Relaxed surfaces of AlVBeO4 (Pnma)

Miller indices refer to the conventional cell with roughly a = 9.7 Å, b = 5.6 Å, c = 4.5 Å. A slab's termination, or an adsorbate's site, needn't be the most stable one. Unless it was free, the lattice is the bulk crystal's, which may come from another functional.

A (100) slab (4 Al, 4 Be, 16 O and 4 V atoms), relaxed in RPBE:
28
Lattice="4.5512 0 0 0 5.6742 0 0 0 24.1759" pbc="T T F"
V 4.351 1.419 7.674
O 3.506 2.928 8.013
O 3.506 5.584 8.013
Be 4.263 4.256 8.674
O 1.251 4.256 8.858
O 1.185 1.419 8.974
Al 2.263 2.891 9.582
Al 2.263 5.62 9.582
O 3.413 4.256 10.187
O 3.284 1.419 10.394
Be 0.318 1.419 10.535
O 1.11 0.129 11.201
O 1.11 2.708 11.201
V 0.033 4.256 11.889
V 2.309 1.419 12.287
O 3.385 2.966 12.975
O 3.385 5.545 12.975
Be 2.594 4.256 13.641
O 1.009 4.256 13.782
O 1.137 1.419 13.989
Al 4.539 0.054 14.594
Al 4.539 2.783 14.594
O 3.461 4.256 15.202
O 3.526 1.419 15.318
Be 1.988 1.419 15.502
O 1.23 0.09 16.163
O 1.23 2.747 16.163
V 2.075 4.256 16.502

A (100) slab with N added as an adsorbate (8 Al, 8 Be, 1 N, 32 O and 8 V atoms, net moment 2.2 μB), relaxed in RPBE with the first 34 atoms held:
57
Lattice="4.5512 5.6742 0 -4.5512 5.6742 0 0 0 24.1759" pbc="T T F"
V -0.2 1.419 6.424
V -0.2 7.093 6.424
O -1.045 2.928 6.763
O -1.045 5.584 6.763
O 3.506 5.584 6.763
O -1.045 8.602 6.763
Be -0.288 4.256 7.424
Be -0.288 9.93 7.424
O -3.301 4.256 7.608
O 1.251 4.256 7.608
O -3.366 7.093 7.724
O 1.185 7.093 7.724
Al -2.288 2.891 8.332
Al 2.263 2.891 8.332
Al -2.288 5.62 8.332
Al 2.263 5.62 8.332
O -1.138 4.256 8.937
O 3.413 4.256 8.937
O -1.267 7.093 9.144
O 3.284 7.093 9.144
Be 0.318 1.419 9.285
Be 0.318 7.093 9.285
O 1.11 2.708 9.951
O -3.442 5.804 9.951
O 1.11 5.804 9.951
O 1.11 8.382 9.951
V 0.033 4.256 10.639
V 0.033 9.93 10.639
V -2.242 7.093 11.037
V 2.309 7.093 11.037
O -1.166 2.966 11.725
O -1.166 5.545 11.725
O 3.385 5.545 11.725
O -1.166 8.641 11.725
Be 2.587 4.256 12.365
O 1.03 4.256 12.47
O 1.001 9.93 12.52
Be -1.927 4.256 12.551
O -3.386 7.117 12.774
O 1.165 7.069 12.774
Al 0.005 0.082 13.321
Al 0.005 8.429 13.321
Al -0.018 2.839 13.415
Al -0.018 5.672 13.415
O 3.413 4.256 13.848
O -1.041 4.256 13.927
O -1.001 1.436 14.078
O -1.001 7.075 14.078
Be -2.531 7.036 14.315
Be 2.02 7.149 14.315
O 1.378 2.798 14.976
O -3.396 5.711 14.954
O 1.378 5.714 14.976
O 1.155 8.475 14.954
V 2.303 4.256 15.325
V 0.789 9.93 15.903
N -0.904 9.93 16.48

A (100) slab (8 Al, 8 Be, 32 O and 8 V atoms, net moment 1.4 μB), relaxed in RPBE with the first 34 atoms held:
56
Lattice="4.5512 5.6742 0 -4.5512 5.6742 0 0 0 24.1759" pbc="T T F"
V -0.2 1.419 6.424
V -0.2 7.093 6.424
O -1.045 2.928 6.763
O -1.045 5.584 6.763
O 3.506 5.584 6.763
O -1.045 8.602 6.763
Be -0.288 4.256 7.424
Be -0.288 9.93 7.424
O -3.301 4.256 7.608
O 1.251 4.256 7.608
O -3.366 7.093 7.724
O 1.185 7.093 7.724
Al -2.288 2.891 8.332
Al 2.263 2.891 8.332
Al -2.288 5.62 8.332
Al 2.263 5.62 8.332
O -1.138 4.256 8.937
O 3.413 4.256 8.937
O -1.267 7.093 9.144
O 3.284 7.093 9.144
Be 0.318 1.419 9.285
Be 0.318 7.093 9.285
O 1.11 2.708 9.951
O -3.442 5.804 9.951
O 1.11 5.804 9.951
O 1.11 8.382 9.951
V 0.033 4.256 10.639
V 0.033 9.93 10.639
V -2.242 7.093 11.037
V 2.309 7.093 11.037
O -1.166 2.966 11.725
O -1.166 5.545 11.725
O 3.385 5.545 11.725
O -1.166 8.641 11.725
Be 2.588 4.256 12.372
Be -1.929 4.256 12.542
O 1.031 4.256 12.49
O 1.004 9.93 12.534
O 1.157 1.447 12.784
O 1.157 7.065 12.784
Al -0.006 0.084 13.306
Al -0.006 8.427 13.306
Al -0.036 2.839 13.402
Al -0.036 5.672 13.402
O -1.055 4.256 13.929
O -1.105 9.93 13.874
O -1.011 1.433 14.075
O -1.011 7.079 14.075
Be -2.543 7.057 14.303
Be 2.008 7.128 14.303
O 1.37 2.791 15.009
O 1.37 5.72 15.009
O -3.417 5.76 14.992
O 1.135 8.426 14.992
V 2.267 4.256 15.3
V 0.822 9.93 15.831
